Relaxed surfaces of GdCo (I41/amd)

Miller indices refer to the conventional cell with roughly a = 4.6 Å, c = 16.1 Å. A slab's termination, or an adsorbate's site, needn't be the most stable one. Unless it was free, the lattice is the bulk crystal's, which may come from another functional.

A (001) slab (8 Co and 8 Gd atoms), relaxed in r2SCAN:
16
Lattice="4.5803 0 0 0 4.5803 0 0 0 30.2009" pbc="T T F"
Gd 0 3.435 7.784
Co 1.14 1.145 9.004
Co 3.44 1.145 9.004
Gd 2.29 3.435 10.348
Gd 0 1.145 11.733
Co 2.29 0.001 13.076
Co 2.29 2.29 13.076
Gd 0 3.435 14.379
Gd 2.29 1.145 15.821
Co 1.145 3.435 17.124
Co 3.436 3.435 17.124
Gd 0 1.145 18.466
Gd 2.29 3.435 19.852
Co 0 0.005 21.198
Co 0 2.285 21.198
Gd 2.29 1.145 22.418

A (101) slab (24 Co and 24 Gd atoms, net moment 1.2 μB), relaxed in r2SCAN with the first 20 atoms held:
48
Lattice="8.7484 0 0 2.398 8.8411 0 0 0 28.6057" pbc="T T F"
Gd 6.028 1.924 12.099
Gd 7.227 6.345 12.099
Co 3.175 2.698 12.455
Co 4.374 7.119 12.455
Gd 9.071 3.472 12.812
Gd 10.27 7.892 12.812
Gd 3.498 0.238 13.914
Gd 4.697 4.658 13.914
Co 6.35 0.65 14.66
Co 2.576 2.861 14.66
Co 6.95 2.861 14.66
Co 7.549 5.071 14.66
Co 3.775 7.281 14.66
Co 8.149 7.281 14.66
Gd 0.455 1.063 15.405
Gd 1.654 5.484 15.405
Gd 4.829 2.25 16.507
Gd 6.028 6.67 16.507
Co 1.976 3.023 16.864
Co 3.175 7.444 16.864
Gd 7.219 1.619 7.917
Co 4.348 2.151 8.077
Co 2.521 0.749 8.363
Gd 1.557 3.357 8.627
Gd 2.798 7.447 8.589
Gd 5.754 4.466 9.393
Gd 7.142 8.478 9.382
Co 7.597 0.31 10.19
Co 3.791 2.502 10.236
Co 8.104 2.545 10.213
Co 8.642 4.773 10.27
Co 9.417 6.938 10.286
Co 4.923 6.969 10.264
Gd 1.681 0.735 10.999
Gd 2.829 5.181 11.155
Gd 7.833 3.792 17.221
Gd 9.082 8.23 17.175
Gd 2.329 0.662 18.37
Gd 3.491 4.883 18.389
Co 5.255 0.933 18.96
Co 5.852 3.138 19
Co 1.155 3.275 18.962
Co 6.424 5.392 19.039
Co 7.013 7.581 18.983
Co 2.655 7.599 19.08
Gd 7.824 1.249 19.863
Gd 9.175 6.008 19.869
Gd 5.107 6.931 20.653

A (103) slab (24 Co and 24 Gd atoms, net moment 0.6 μB), relaxed in r2SCAN:
48
Lattice="4.5803 0 0 0 21.2836 0 0 0 25.924" pbc="T T F"
Gd 1.145 7.178 7.626
Gd 1.145 10.614 7.664
Co 3.435 8.805 7.947
Gd 3.435 4.102 8.622
Gd 1.145 14.741 8.765
Co 3.435 7.019 9.334
Co 0.001 12.419 9.484
Co 2.29 12.419 9.484
Co 1.145 17.683 9.547
Co 2.296 1.869 9.647
Co 4.575 1.869 9.647
Gd 1.145 20.652 10.317
Gd 3.435 9.958 10.404
Co 3.435 5.606 11.134
Gd 1.145 7.319 11.117
Gd 3.435 17.929 11.115
Co 1.145 16.145 11.2
Gd 1.145 3.863 11.255
Gd 3.435 14.412 11.332
Gd 3.435 1.329 12.142
Gd 1.145 11.929 12.091
Co 3.435 4.21 12.956
Co 0 9.455 12.962
Co 2.29 9.455 12.962
Co 1.145 14.701 12.968
Co 0 20.097 12.962
Co 2.29 20.097 12.962
Gd 3.435 6.982 13.833
Gd 1.145 17.582 13.782
Gd 1.145 4.498 14.592
Co 3.435 2.766 14.724
Gd 3.435 15.047 14.669
Gd 1.145 0.981 14.809
Gd 3.435 11.591 14.807
Co 1.145 13.305 14.79
Gd 1.145 8.953 15.52
Gd 3.435 19.542 15.607
Co 0.006 17.042 16.277
Co 2.285 17.042 16.277
Co 3.435 1.228 16.377
Co 2.291 6.492 16.44
Co 4.58 6.492 16.44
Co 1.145 11.892 16.59
Gd 3.435 4.169 17.159
Gd 1.145 14.808 17.302
Co 1.145 10.106 17.977
Gd 3.435 8.297 18.26
Gd 3.435 11.733 18.298

A (105) slab (32 Co and 32 Gd atoms, net moment 0.8 μB), relaxed in r2SCAN:
64
Lattice="4.5803 0 0 0 28.083 0 0 0 25.9837" pbc="T T F"
Co 3.435 7.86 7.847
Gd 1.145 4.714 8.416
Gd 3.435 18.639 8.59
Gd 3.435 1.501 8.683
Gd 1.145 15.542 8.832
Co 2.292 27.192 9.126
Co 4.579 27.192 9.126
Co 3.435 6.129 9.226
Gd 1.145 24.778 9.247
Gd 3.435 10.658 9.299
Co 0.004 13.175 9.25
Co 2.286 13.175 9.25
Co 1.145 20.193 9.26
Gd 3.435 21.889 9.448
Gd 1.145 7.923 9.518
Co 3.435 4.048 10.078
Co 1.145 18.172 10.231
Gd 1.145 0.66 11.216
Gd 3.435 14.708 11.339
Co 3.435 2.303 11.54
Gd 3.435 26.1 11.454
Gd 1.145 12.062 11.568
Co 0.004 23.442 11.578
Co 2.286 23.442 11.578
Co 2.296 9.466 11.728
Co 4.574 9.466 11.728
Co 1.145 16.401 11.654
Gd 1.145 4.069 11.856
Gd 3.435 6.779 11.939
Gd 3.435 18.1 12.046
Gd 1.145 20.78 11.975
Co 3.435 0.5 12.948
Co 1.145 14.579 13.035
Gd 1.145 25.062 13.938
Gd 1.145 8.3 14.045
Gd 3.435 22.382 14.009
Gd 3.435 11.011 14.128
Co 0.006 5.613 14.255
Co 2.284 5.613 14.255
Co 3.435 26.761 14.33
Gd 3.435 3.017 14.416
Co 1.145 12.776 14.444
Co 2.294 19.72 14.406
Co 4.576 19.72 14.406
Gd 1.145 17.062 14.529
Gd 1.145 0.371 14.645
Gd 3.435 14.419 14.768
Co 3.435 24.99 15.753
Co 1.145 11.032 15.906
Gd 3.435 7.156 16.466
Gd 1.145 21.273 16.536
Co 2.294 1.904 16.734
Co 4.576 1.904 16.734
Gd 1.145 4.421 16.685
Gd 3.435 18.385 16.737
Co 3.435 22.97 16.724
Co 1.145 8.95 16.757
Co 0.002 15.971 16.858
Co 2.288 15.971 16.858
Gd 3.435 27.62 17.152
Gd 1.145 13.578 17.301
Gd 1.145 24.523 17.393
Gd 3.435 10.365 17.568
Co 1.145 7.219 18.137
